Relaxed structures from a DFT study of Te on P's site at the coherent twin boundary on (111) in GaP (F-43m); a rotation twin

They can include metastable forms, forms that only their symmetry keeps from distorting, and reference structures, such as a clean host or a free molecule. Many lattices were held, and may come from another functional. Learned potentials proposed many of the starting structures, and made any amorphous part.

A periodic cell with the fault and a point defect at one site (144 Ga, 143 P and 1 Te atoms, charge +1), relaxed in r2SCAN:
288
Lattice="11.5961 -6.695 0 0 13.3901 0 0 0 37.8991" pbc="T T T"
P 5.793 -3.344 2.339
P 9.662 -3.346 2.342
P -0.001 0 2.343
P 3.866 0.001 2.342
P 7.73 0.001 2.346
P 1.933 3.349 2.342
P 9.663 3.347 2.342
P 5.802 3.351 2.339
P -0.001 6.69 2.339
P 3.865 6.696 2.346
P 7.729 6.696 2.341
P 1.932 10.042 2.341
Ga 7.725 -4.46 3.114
Ga 1.934 -1.116 3.121
Ga 5.797 -1.114 3.126
Ga 9.662 -1.116 3.126
Ga 0 2.234 3.121
Ga 3.87 2.236 3.114
Ga 7.731 2.232 3.126
Ga 1.932 5.579 3.126
Ga 5.798 5.581 3.126
Ga 9.661 5.579 3.121
Ga -0.001 8.921 3.114
Ga 3.864 8.928 3.126
P 7.717 -4.455 5.484
P 1.934 -1.116 5.494
P 5.796 -1.114 5.5
P 9.663 -1.117 5.5
P 0 2.235 5.494
P 3.878 2.24 5.484
P 7.732 2.233 5.5
P 1.932 5.578 5.5
P 5.799 5.581 5.5
P 9.661 5.578 5.494
P 0 8.912 5.484
P 3.863 8.928 5.5
Ga 9.647 -5.569 6.246
Ga 1.949 1.126 6.246
Ga 0 11.14 6.245
Ga 3.866 -2.231 6.283
Ga 7.728 -2.229 6.281
Ga 5.8 1.117 6.281
Ga 9.662 1.114 6.281
Ga 0 4.464 6.283
Ga 3.867 4.467 6.281
Ga 7.73 4.464 6.283
Ga 1.933 7.809 6.281
Ga 5.795 7.812 6.281
P 9.63 -5.56 8.619
P 1.966 1.136 8.619
P 0 11.12 8.619
P 3.867 -2.232 8.659
P 7.726 -2.23 8.654
P 5.801 1.12 8.654
P 9.664 1.112 8.654
P -0.001 4.466 8.659
P 3.869 4.465 8.654
P 7.729 4.463 8.659
P 1.931 7.807 8.654
P 5.795 7.815 8.654
Ga 0 0 9.175
Ga 9.66 -3.336 9.444
Ga 3.877 -0.002 9.444
Ga 7.73 0.001 9.448
Ga 9.655 3.339 9.444
Ga 1.936 3.359 9.444
Ga 3.865 6.696 9.448
Ga 7.719 6.693 9.444
Ga 1.941 10.034 9.444
Ga 5.799 -3.348 9.455
Ga 5.797 3.348 9.455
Ga 0 6.696 9.455
P 5.793 -3.344 11.837
P 9.643 -3.301 11.832
Te -0.001 0 11.835
P 3.915 -0.006 11.832
P 7.73 0 11.831
P 9.633 3.307 11.832
P 1.953 3.394 11.832
P 5.803 3.35 11.837
P 0 6.689 11.837
P 3.865 6.695 11.831
P 7.68 6.69 11.832
P 1.962 10.002 11.832
Ga 7.705 -2.209 12.644
Ga 5.83 1.127 12.643
Ga 9.656 1.082 12.643
Ga 3.891 4.486 12.643
Ga 1.939 7.777 12.644
Ga 5.765 7.822 12.644
Ga 9.439 -5.449 12.728
Ga 3.869 -2.234 12.652
Ga 2.157 1.245 12.728
Ga 0 4.468 12.652
Ga 7.726 4.461 12.652
Ga -0.001 10.899 12.728
P 3.872 -2.236 15.007
P 7.727 -2.229 15.006
P 5.802 1.118 15.006
P 9.663 1.111 15.006
P 0 4.471 15.007
P 3.869 4.466 15.006
P 7.724 4.46 15.007
P 1.933 7.806 15.006
P 5.794 7.813 15.006
P 9.644 -5.568 15.051
P 1.952 1.127 15.051
P 0 11.136 15.05
Ga 7.705 -4.449 15.831
Ga 1.949 -1.126 15.805
Ga 5.8 -1.111 15.804
Ga 9.658 -1.116 15.805
Ga 3.891 2.247 15.831
Ga 7.734 2.227 15.805
Ga 0 2.251 15.805
Ga 1.938 5.578 15.805
Ga 5.796 5.584 15.805
Ga 9.647 5.569 15.805
Ga 0 8.897 15.831
Ga 3.862 8.922 15.805
P 7.722 -4.459 18.181
P 1.933 -1.116 18.164
P 5.797 -1.115 18.163
P 9.662 -1.117 18.164
P 0 2.232 18.164
P 3.873 2.236 18.181
P 7.732 2.231 18.164
P 1.933 5.578 18.164
P 5.798 5.58 18.164
P 9.662 5.579 18.164
P 0 8.917 18.181
P 3.864 8.926 18.164
Ga 5.79 -3.343 18.964
Ga 9.662 -3.346 18.959
Ga -0.001 0 18.954
Ga 3.867 0 18.959
Ga 7.73 0 18.957
Ga 1.933 3.349 18.959
Ga 9.662 3.345 18.959
Ga 5.806 3.352 18.965
Ga 0 6.685 18.965
Ga 3.865 6.695 18.957
Ga 7.728 6.695 18.959
Ga 1.933 10.04 18.959
P 5.795 -3.346 21.321
P 9.664 -3.348 21.318
P 0 -0.001 21.314
P 3.866 -0.001 21.318
P 7.731 -0.001 21.316
P 1.932 3.347 21.318
P 5.802 3.349 21.322
P 9.663 3.347 21.317
P 0 6.691 21.322
P 3.866 6.694 21.316
P 7.731 6.694 21.318
P 1.933 10.042 21.318
Ga 9.664 -5.58 22.106
Ga 3.864 -2.231 22.111
Ga 7.731 -2.232 22.107
Ga 1.933 1.115 22.106
Ga 5.799 1.115 22.107
Ga 9.663 1.115 22.107
Ga 0 4.46 22.112
Ga 3.866 4.463 22.107
Ga 7.733 4.464 22.112
Ga 1.933 7.81 22.107
Ga 5.798 7.81 22.107
Ga 0 11.158 22.106
P 9.664 -5.58 24.467
P 3.865 -2.232 24.471
P 7.731 -2.232 24.467
P 1.933 1.115 24.467
P 5.799 1.115 24.468
P 9.664 1.115 24.468
P 0 4.462 24.471
P 3.866 4.463 24.468
P 7.732 4.463 24.471
P 1.933 7.81 24.468
P 5.798 7.81 24.468
P 0 11.158 24.467
Ga 7.731 -4.464 25.255
Ga 1.932 -1.116 25.257
Ga 5.798 -1.116 25.256
Ga 9.663 -1.117 25.256
Ga 0 2.23 25.257
Ga 3.865 2.231 25.255
Ga 7.731 2.23 25.256
Ga 1.933 5.578 25.256
Ga 5.798 5.579 25.256
Ga 9.664 5.579 25.257
Ga 0 8.926 25.255
Ga 3.865 8.925 25.256
P 7.731 -4.464 27.617
P 1.932 -1.116 27.618
P 5.798 -1.116 27.617
P 9.663 -1.116 27.617
P 0 2.231 27.618
P 3.865 2.231 27.617
P 7.731 2.231 27.617
P 1.933 5.579 27.618
P 5.798 5.579 27.617
P 9.664 5.579 27.618
P 0 8.926 27.617
P 3.865 8.926 27.617
Ga 5.798 -3.348 28.409
Ga 9.663 -3.348 28.409
Ga 0 -0.001 28.41
Ga 3.865 0 28.409
Ga 7.731 -0.001 28.409
Ga 1.933 3.347 28.409
Ga 5.798 3.347 28.409
Ga 9.663 3.347 28.409
Ga 0 6.694 28.409
Ga 3.865 6.694 28.409
Ga 7.731 6.695 28.409
Ga 1.932 10.042 28.409
P 5.798 -3.348 30.785
P 9.663 -3.348 30.785
P 0 0 30.785
P 3.865 0 30.785
P 7.731 0 30.785
P 1.933 3.347 30.785
P 5.798 3.347 30.785
P 9.664 3.347 30.785
P 0 6.695 30.785
P 3.865 6.695 30.785
P 7.731 6.695 30.785
P 1.932 10.042 30.785
Ga 7.731 -4.463 31.573
Ga 1.933 -1.116 31.572
Ga 5.798 -1.116 31.572
Ga 9.663 -1.116 31.572
Ga 0 2.232 31.572
Ga 3.866 2.232 31.573
Ga 7.731 2.231 31.572
Ga 1.933 5.579 31.572
Ga 5.798 5.579 31.572
Ga 9.664 5.579 31.572
Ga 0 8.927 31.573
Ga 3.865 8.926 31.572
P 7.73 -4.463 33.938
P 1.932 -1.115 33.937
P 5.797 -1.116 33.937
P 9.663 -1.116 33.937
P -0.001 2.231 33.937
P 3.865 2.232 33.938
P 7.73 2.232 33.937
P 1.932 5.579 33.937
P 5.798 5.579 33.937
P 9.663 5.58 33.937
P -0.001 8.927 33.938
P 3.865 8.927 33.937
Ga 9.663 -5.579 34.721
Ga 3.864 -2.231 34.719
Ga 7.73 -2.231 34.721
Ga 1.932 1.116 34.721
Ga 5.798 1.116 34.721
Ga 9.663 1.116 34.721
Ga 0 4.463 34.719
Ga 3.865 4.464 34.721
Ga 7.731 4.464 34.719
Ga 1.933 7.811 34.721
Ga 5.797 7.811 34.721
Ga 0 11.158 34.721
P 9.662 -5.578 37.09
P 3.863 -2.23 37.087
P 7.73 -2.231 37.089
P 1.932 1.117 37.089
P 5.798 1.117 37.089
P 9.662 1.116 37.089
P -0.001 4.462 37.087
P 3.865 4.465 37.089
P 7.731 4.465 37.087
P 1.932 7.811 37.089
P 5.797 7.812 37.089
P -0.001 11.159 37.089
Ga 5.795 -3.346 37.868
Ga 9.663 -3.346 37.871
Ga -0.001 0.001 37.871
Ga 3.865 0.001 37.87
Ga 7.73 0.001 37.873
Ga 1.932 3.349 37.87
Ga 5.799 3.349 37.868
Ga 9.662 3.348 37.87
Ga -0.001 6.693 37.868
Ga 3.865 6.696 37.873
Ga 7.73 6.695 37.87
Ga 1.932 10.043 37.87

A periodic cell with the fault and a point defect at one site (144 Ga, 143 P and 1 Te atoms, charge +1), relaxed in r2SCAN:
288
Lattice="11.5961 -6.695 0 0 13.3901 0 0 0 37.8991" pbc="T T T"
P 5.799 -3.346 2.343
P 9.652 -3.338 2.327
P 0 0.001 2.338
P 3.87 0.001 2.338
P 7.732 0.003 2.343
P 9.667 3.349 2.343
P 1.935 3.352 2.338
P 5.815 3.358 2.326
P 0.001 6.696 2.343
P 3.868 6.696 2.343
P 7.733 6.698 2.343
P 1.935 10.029 2.327
Ga 7.731 -4.461 3.126
Ga 11.581 -4.451 3.089
Ga 5.802 -1.115 3.123
Ga 9.664 -1.112 3.126
Ga 3.886 2.244 3.089
Ga 7.735 2.234 3.126
Ga 1.935 5.584 3.123
Ga 5.801 5.583 3.126
Ga 9.663 5.58 3.123
Ga 0.001 8.927 3.126
Ga 3.868 8.927 3.126
Ga 1.935 12.256 3.089
P 7.733 -4.461 5.5
P 11.563 -4.441 5.463
P 5.81 -1.119 5.499
P 9.666 -1.114 5.5
P 7.733 2.234 5.5
P 3.904 2.254 5.463
P 1.935 5.592 5.499
P 5.801 5.581 5.5
P 9.657 5.576 5.499
P 0.003 8.928 5.5
P 3.868 8.928 5.5
P 1.935 12.235 5.463
Ga 1.935 1.118 6.005
Ga 3.885 -2.232 6.284
Ga 7.742 -2.234 6.297
Ga 5.811 1.104 6.284
Ga 9.666 1.118 6.286
Ga 0.009 4.482 6.284
Ga 3.861 4.482 6.284
Ga 7.726 4.461 6.297
Ga 11.582 4.463 6.284
Ga 1.936 7.823 6.297
Ga 5.801 7.813 6.286
Ga 9.655 7.8 6.284
P 7.739 -2.234 8.667
P 11.567 -2.191 8.659
Te 1.935 1.117 8.653
P 5.85 1.125 8.659
P 9.665 1.117 8.655
P 11.58 4.417 8.659
P 3.899 4.504 8.659
P 7.727 4.461 8.667
P 1.935 7.819 8.667
P 5.8 7.812 8.655
P 9.615 7.82 8.659
P 3.886 11.112 8.659
Ga 9.662 -3.344 9.489
Ga 7.766 -0.008 9.472
Ga 11.59 0.034 9.472
Ga 9.641 3.325 9.472
Ga 5.805 3.351 9.489
Ga 3.876 6.729 9.472
Ga 7.7 6.687 9.472
Ga 1.935 10.039 9.489
Ga 5.825 10.02 9.472
Ga 4.09 -0.128 9.556
Ga 1.935 3.606 9.556
Ga 11.375 6.568 9.555
P 5.805 -3.352 11.847
P 7.738 -0.002 11.847
P 9.659 3.344 11.847
P 0 6.702 11.847
P 3.867 6.702 11.848
P 7.725 6.693 11.847
P 9.667 -3.348 11.858
P 3.891 -0.014 11.89
P 5.797 3.347 11.858
P 1.934 3.376 11.89
P 11.573 6.681 11.89
P 1.934 10.045 11.858
Ga 7.731 -2.231 12.65
Ga 1.934 1.116 12.626
Ga 7.732 4.464 12.65
Ga 1.934 7.811 12.65
Ga 11.582 -2.214 12.667
Ga 5.821 1.12 12.667
Ga 9.664 1.116 12.651
Ga 11.59 4.441 12.667
Ga 3.881 4.481 12.667
Ga 5.799 7.811 12.651
Ga 9.641 7.816 12.667
Ga 3.874 11.136 12.667
P 7.731 -2.233 15.008
P 11.592 -2.227 15.019
P 1.933 1.115 14.989
P 5.804 1.116 15.019
P 9.664 1.115 15.009
P 3.87 4.467 15.019
P 7.731 4.462 15.008
P 11.594 4.457 15.019
P 1.932 7.81 15.008
P 5.798 7.81 15.009
P 9.658 7.811 15.019
P 3.868 11.152 15.019
Ga 7.726 -4.462 15.807
Ga 1.933 -1.117 15.796
Ga 5.801 -1.118 15.805
Ga 9.658 -1.114 15.807
Ga 0 2.231 15.796
Ga 3.865 2.231 15.796
Ga 7.736 2.233 15.807
Ga 1.933 5.581 15.805
Ga 5.803 5.582 15.807
Ga 9.66 5.576 15.805
Ga 0 8.921 15.807
Ga 3.865 8.92 15.807
P 1.931 -1.116 18.156
P 5.797 -1.118 18.163
P 9.661 -1.117 18.165
P 0 2.229 18.157
P 3.862 2.229 18.157
P 7.731 2.231 18.165
P 11.595 2.228 18.165
P 1.931 5.578 18.163
P 5.798 5.578 18.165
P 9.661 5.577 18.163
P 3.864 8.924 18.165
P 7.728 8.926 18.165
Ga 5.795 3.345 18.95
Ga 9.663 -3.35 18.95
Ga 3.863 -0.002 18.95
Ga 7.728 -0.001 18.955
Ga 11.594 -0.003 18.955
Ga 1.931 3.345 18.95
Ga 9.662 3.346 18.955
Ga 3.864 6.693 18.955
Ga 7.729 6.694 18.955
Ga 11.595 6.693 18.95
Ga 1.931 10.042 18.95
Ga 5.795 10.041 18.955
P 9.663 -3.35 21.311
P 3.863 -0.001 21.311
P 7.729 -0.002 21.315
P 11.594 -0.002 21.315
P 1.931 3.345 21.311
P 5.795 3.345 21.311
P 9.662 3.346 21.315
P 3.863 6.693 21.315
P 7.729 6.693 21.314
P 11.595 6.694 21.311
P 1.931 10.042 21.311
P 5.796 10.041 21.314
Ga 7.73 -2.234 22.101
Ga 11.594 -2.234 22.101
Ga 1.931 1.114 22.101
Ga 5.795 1.114 22.101
Ga 9.661 1.114 22.102
Ga 3.863 4.461 22.101
Ga 7.728 4.461 22.101
Ga 11.594 4.462 22.101
Ga 1.931 7.81 22.101
Ga 5.796 7.809 22.102
Ga 9.662 7.809 22.101
Ga 3.863 11.157 22.101
P 7.729 -2.233 24.464
P 11.594 -2.233 24.463
P 1.93 1.115 24.463
P 5.795 1.114 24.463
P 9.661 1.115 24.465
P 3.863 4.462 24.463
P 7.728 4.462 24.463
P 11.594 4.463 24.463
P 1.93 7.81 24.464
P 5.796 7.81 24.465
P 9.662 7.809 24.463
P 3.863 11.158 24.464
Ga 5.796 -1.117 25.25
Ga 1.931 5.578 25.25
Ga 9.661 5.578 25.25
Ga 11.594 -4.465 25.25
Ga 9.661 -1.118 25.25
Ga 3.863 2.23 25.25
Ga 7.728 2.23 25.25
Ga 11.594 2.231 25.25
Ga 5.795 5.578 25.25
Ga 3.863 8.926 25.25
Ga 7.729 8.925 25.25
Ga 1.93 12.273 25.25
P 11.594 -4.464 27.613
P 5.796 -1.117 27.613
P 9.661 -1.117 27.613
P 3.863 2.231 27.613
P 7.728 2.231 27.613
P 11.594 2.231 27.613
P 1.93 5.578 27.613
P 5.796 5.578 27.613
P 9.661 5.578 27.613
P 3.863 8.926 27.613
P 7.729 8.926 27.613
P 1.93 12.273 27.613
Ga 9.661 -3.349 28.404
Ga 3.863 -0.001 28.403
Ga 7.729 -0.001 28.403
Ga 11.594 -0.001 28.404
Ga 1.93 3.346 28.403
Ga 5.796 3.347 28.404
Ga 9.661 3.346 28.403
Ga 3.863 6.694 28.403
Ga 7.728 6.694 28.403
Ga 11.594 6.694 28.404
Ga 1.93 10.042 28.404
Ga 5.796 10.042 28.404
P 5.797 -3.348 30.782
P 9.662 -3.348 30.782
P -0.001 0 30.782
P 3.864 0 30.781
P 7.729 0 30.781
P 11.595 0 30.782
P 1.931 3.347 30.781
P 5.797 3.347 30.782
P 9.662 3.347 30.781
P 3.864 6.695 30.781
P 7.729 6.695 30.781
P 1.931 10.042 30.782
Ga 7.73 -4.464 31.567
Ga 1.932 -1.116 31.567
Ga 5.797 -1.115 31.565
Ga 9.662 -1.116 31.567
Ga -0.001 2.232 31.567
Ga 3.864 2.232 31.567
Ga 7.73 2.231 31.567
Ga 11.595 2.232 31.567
Ga 1.932 5.579 31.565
Ga 5.797 5.58 31.567
Ga 9.663 5.579 31.565
Ga 3.864 8.926 31.567
P 7.73 -4.462 33.934
P 1.932 -1.115 33.934
P 5.797 -1.115 33.931
P 9.663 -1.115 33.934
P 0 2.232 33.934
P 3.865 2.232 33.934
P 7.731 2.233 33.934
P 1.932 5.578 33.931
P 5.798 5.58 33.934
P 9.665 5.581 33.931
P 0 8.926 33.934
P 3.865 8.927 33.934
Ga 9.663 -5.578 34.714
Ga 3.865 -2.231 34.714
Ga 7.729 -2.23 34.713
Ga 1.933 1.117 34.716
Ga 5.799 1.116 34.714
Ga 9.663 1.117 34.717
Ga 0 4.464 34.714
Ga 3.865 4.465 34.714
Ga 7.733 4.466 34.713
Ga 1.933 7.809 34.713
Ga 5.798 7.811 34.717
Ga 0 11.158 34.714
P 9.663 -5.577 37.085
P 3.866 -2.231 37.084
P 7.727 -2.227 37.082
P 1.934 1.117 37.087
P 5.8 1.118 37.084
P 9.664 1.117 37.088
P 0 4.465 37.085
P 3.867 4.465 37.084
P 7.737 4.468 37.082
P 1.934 7.806 37.082
P 5.799 7.812 37.088
P 0.001 11.158 37.085
Ga 5.798 -3.346 37.868
Ga 9.659 -3.343 37.857
Ga 0 0.001 37.863
Ga 3.868 0.001 37.864
Ga 7.732 0.002 37.869
Ga 9.666 3.349 37.869
Ga 1.934 3.351 37.864
Ga 5.805 3.352 37.856
Ga 0.001 6.696 37.868
Ga 3.867 6.696 37.869
Ga 7.732 6.697 37.869
Ga 1.934 10.037 37.857

A periodic cell with the fault and a point defect at one site (144 Ga, 143 P and 1 Te atoms, charge +1), relaxed in r2SCAN:
288
Lattice="11.5961 -6.695 0 0 13.3901 0 0 0 37.8991" pbc="T T T"
P 5.796 -3.347 2.344
P 9.663 -3.347 2.345
P 0 0 2.345
P 3.865 0 2.345
P 7.729 0.001 2.343
P 1.932 3.348 2.345
P 5.798 3.348 2.346
P 9.664 3.348 2.343
P -0.001 6.694 2.344
P 3.865 6.694 2.344
P 7.731 6.696 2.343
P 1.932 10.042 2.346
Ga 7.729 -4.462 3.125
Ga 1.933 -1.115 3.126
Ga 5.798 -1.115 3.126
Ga 9.661 -1.115 3.125
Ga 0 2.232 3.126
Ga 3.865 2.232 3.127
Ga 7.733 2.233 3.125
Ga 1.933 5.58 3.126
Ga 5.8 5.581 3.126
Ga 9.663 5.579 3.126
Ga 0 8.925 3.125
Ga 3.865 8.925 3.126
P 7.728 -4.461 5.495
P 1.933 -1.116 5.497
P 5.798 -1.115 5.497
P 9.66 -1.114 5.495
P 0 2.233 5.497
P 3.866 2.233 5.498
P 7.734 2.235 5.495
P 1.933 5.579 5.497
P 5.802 5.582 5.496
P 9.664 5.58 5.496
P 0.001 8.923 5.495
P 3.865 8.924 5.496
Ga 9.66 -5.576 6.272
Ga 7.73 -2.23 6.28
Ga 11.593 -2.229 6.272
Ga 1.933 1.117 6.278
Ga 5.803 1.118 6.272
Ga 9.664 1.117 6.28
Ga 3.87 4.467 6.272
Ga 7.733 4.465 6.279
Ga 1.933 7.81 6.28
Ga 5.798 7.812 6.281
Ga 0 11.154 6.271
Ga 3.866 11.155 6.272
P 9.656 -5.574 8.642
P 11.589 -2.225 8.641
P 5.807 1.121 8.642
P 3.873 4.47 8.642
P 0 11.149 8.641
P 3.867 11.15 8.642
P 7.73 -2.229 8.652
P 1.934 1.117 8.653
P 9.664 1.117 8.653
P 7.733 4.465 8.652
P 1.934 7.81 8.652
P 5.799 7.812 8.653
Ga 5.801 -3.348 9.441
Ga 9.663 -3.345 9.435
Ga 3.883 -0.008 9.406
Ga 7.734 0.001 9.441
Ga 5.801 3.35 9.435
Ga 9.663 3.347 9.441
Ga 1.934 3.368 9.407
Ga 0 6.698 9.44
Ga 3.867 6.698 9.441
Ga 7.73 6.696 9.441
Ga 11.581 6.686 9.406
Ga 1.934 10.042 9.435
P 5.799 -3.348 11.828
P 9.656 -3.343 11.823
P 3.901 -0.02 11.793
P 7.732 0.001 11.827
P 9.664 3.347 11.827
P 1.933 3.389 11.794
P 5.807 3.353 11.823
P 0 6.696 11.827
P 3.867 6.696 11.828
P 7.731 6.696 11.827
P 11.562 6.675 11.793
P 1.934 10.034 11.823
Ga 1.933 1.116 12.34
Ga 9.653 -5.565 12.613
Ga 7.725 -2.227 12.623
Ga 11.579 -2.229 12.613
Ga 5.809 1.13 12.613
Ga 9.663 1.116 12.618
Ga 3.883 4.466 12.613
Ga 7.738 4.468 12.623
Ga 1.933 7.803 12.623
Ga 5.799 7.811 12.619
Ga 0.007 11.142 12.612
Ga 3.86 11.143 12.614
P 7.727 -2.229 14.992
P 11.578 -2.185 14.988
Te 1.931 1.115 14.989
P 5.847 1.108 14.988
P 9.663 1.116 14.987
P 11.565 4.423 14.987
P 3.884 4.509 14.988
P 7.735 4.465 14.991
P 1.933 7.806 14.992
P 5.798 7.81 14.988
P 9.614 7.804 14.988
P 3.896 11.119 14.989
Ga 5.805 -1.119 15.807
Ga 9.638 -1.093 15.798
Ga 7.762 2.242 15.797
Ga 11.589 2.198 15.797
Ga 1.933 5.586 15.808
Ga 5.823 5.601 15.798
Ga 9.657 5.575 15.806
Ga 3.872 8.893 15.798
Ga 7.698 8.937 15.798
Ga 11.374 -4.335 15.883
Ga 4.086 2.359 15.882
Ga 1.932 12.017 15.883
P 7.727 -4.462 18.162
P 11.577 -4.452 18.207
P 5.805 -1.12 18.164
P 9.66 -1.114 18.162
P 3.885 2.242 18.206
P 7.735 2.233 18.161
P 1.933 5.587 18.165
P 5.802 5.581 18.162
P 9.657 5.575 18.163
P 0 8.922 18.162
P 3.866 8.922 18.163
P 1.933 12.252 18.207
Ga 9.638 -3.334 18.987
Ga 3.882 -0.01 18.962
Ga 7.733 0.004 18.961
Ga 11.59 0 18.961
Ga 9.666 3.343 18.961
Ga 1.933 3.366 18.962
Ga 5.823 3.361 18.986
Ga 3.871 6.694 18.962
Ga 7.729 6.7 18.961
Ga 11.579 6.685 18.962
Ga 1.932 10.013 18.987
Ga 5.795 10.038 18.962
P 5.797 -3.348 21.321
P 9.655 -3.343 21.337
P -0.001 -0.001 21.321
P 3.866 -0.001 21.32
P 7.73 0.002 21.32
P 1.933 3.348 21.32
P 9.665 3.347 21.32
P 5.807 3.352 21.337
P -0.001 6.694 21.321
P 3.867 6.694 21.321
P 7.732 6.696 21.32
P 1.933 10.033 21.337
Ga 9.661 -5.579 22.116
Ga 7.723 -2.227 22.121
Ga 11.595 -2.23 22.115
Ga 1.933 1.116 22.111
Ga 5.8 1.115 22.115
Ga 9.663 1.116 22.114
Ga 3.866 4.464 22.115
Ga 7.739 4.467 22.121
Ga 1.933 7.801 22.121
Ga 5.798 7.81 22.114
Ga -0.001 11.156 22.115
Ga 3.866 11.156 22.115
P 9.663 -5.58 24.474
P 3.865 -2.232 24.474
P 7.727 -2.23 24.478
P 1.932 1.115 24.47
P 5.798 1.115 24.474
P 9.663 1.116 24.473
P 0 4.463 24.474
P 3.865 4.463 24.474
P 7.734 4.465 24.478
P 1.933 7.806 24.478
P 5.798 7.811 24.473
P -0.001 11.158 24.474
Ga 7.73 -4.463 25.263
Ga 1.932 -1.116 25.262
Ga 5.795 -1.115 25.267
Ga 9.662 -1.116 25.263
Ga -0.001 2.232 25.262
Ga 3.864 2.231 25.262
Ga 7.731 2.231 25.263
Ga 1.932 5.576 25.267
Ga 5.798 5.579 25.263
Ga 9.665 5.58 25.268
Ga 0 8.926 25.263
Ga 3.865 8.925 25.263
P 11.594 -4.465 27.622
P 5.795 -1.116 27.625
P 9.662 -1.117 27.622
P 3.864 2.23 27.622
P 7.729 2.23 27.622
P 11.594 2.23 27.622
P 1.931 5.577 27.625
P 5.796 5.578 27.622
P 9.662 5.578 27.626
P 3.864 8.925 27.623
P 7.729 8.925 27.623
P 1.931 12.273 27.622
Ga 9.661 -3.349 28.416
Ga 3.862 -0.001 28.417
Ga 7.729 -0.001 28.417
Ga 11.594 -0.001 28.416
Ga 1.931 3.345 28.417
Ga 5.796 3.346 28.416
Ga 9.661 3.346 28.417
Ga 3.863 6.693 28.417
Ga 7.729 6.694 28.417
Ga 1.931 10.041 28.416
Ga 5.796 10.041 28.417
Ga -0.001 13.389 28.417
P 9.662 -3.348 30.79
P -0.001 -0.001 30.791
P 3.864 -0.001 30.79
P 7.73 -0.001 30.79
P 1.932 3.346 30.79
P 5.797 3.347 30.79
P 9.663 3.347 30.791
P -0.001 6.694 30.79
P 3.865 6.694 30.791
P 7.73 6.695 30.791
P 1.932 10.041 30.79
P 5.797 10.042 30.79
Ga 7.73 -4.464 31.579
Ga 5.797 -1.116 31.578
Ga 9.662 -1.117 31.579
Ga -0.001 2.231 31.578
Ga 3.865 2.231 31.579
Ga 7.73 2.231 31.579
Ga 1.932 5.578 31.578
Ga 5.798 5.578 31.579
Ga 9.663 5.578 31.579
Ga -0.001 8.926 31.579
Ga 3.864 8.926 31.579
Ga 1.932 12.273 31.579
P 7.73 -4.464 33.942
P 1.932 -1.117 33.941
P 5.797 -1.117 33.941
P 9.663 -1.117 33.941
P -0.001 2.23 33.941
P 3.865 2.231 33.941
P 7.73 2.231 33.941
P 1.932 5.578 33.941
P 5.797 5.578 33.942
P 9.663 5.578 33.942
P -0.001 8.926 33.941
P 3.864 8.926 33.942
Ga 9.663 -5.58 34.726
Ga 3.864 -2.232 34.726
Ga 7.73 -2.232 34.726
Ga 1.932 1.115 34.726
Ga 5.797 1.115 34.726
Ga 9.663 1.115 34.725
Ga -0.001 4.462 34.726
Ga 3.865 4.463 34.726
Ga 7.73 4.463 34.726
Ga 1.932 7.81 34.726
Ga 5.797 7.81 34.726
Ga 0 11.157 34.726
P 9.663 -5.579 37.092
P 3.864 -2.232 37.092
P 7.73 -2.233 37.092
P 1.932 1.115 37.092
P 5.797 1.116 37.092
P 9.662 1.115 37.091
P -0.001 4.462 37.092
P 3.865 4.463 37.092
P 7.73 4.463 37.092
P 1.932 7.81 37.092
P 5.797 7.81 37.092
P 0 11.158 37.092
Ga 5.797 -3.348 37.875
Ga 9.663 -3.348 37.876
Ga 0 0 37.876
Ga 3.865 0 37.876
Ga 7.73 0 37.875
Ga 1.932 3.347 37.876
Ga 5.797 3.347 37.877
Ga 9.663 3.347 37.874
Ga -0.001 6.694 37.874
Ga 3.865 6.695 37.875
Ga 7.731 6.695 37.875
Ga 1.932 10.042 37.876
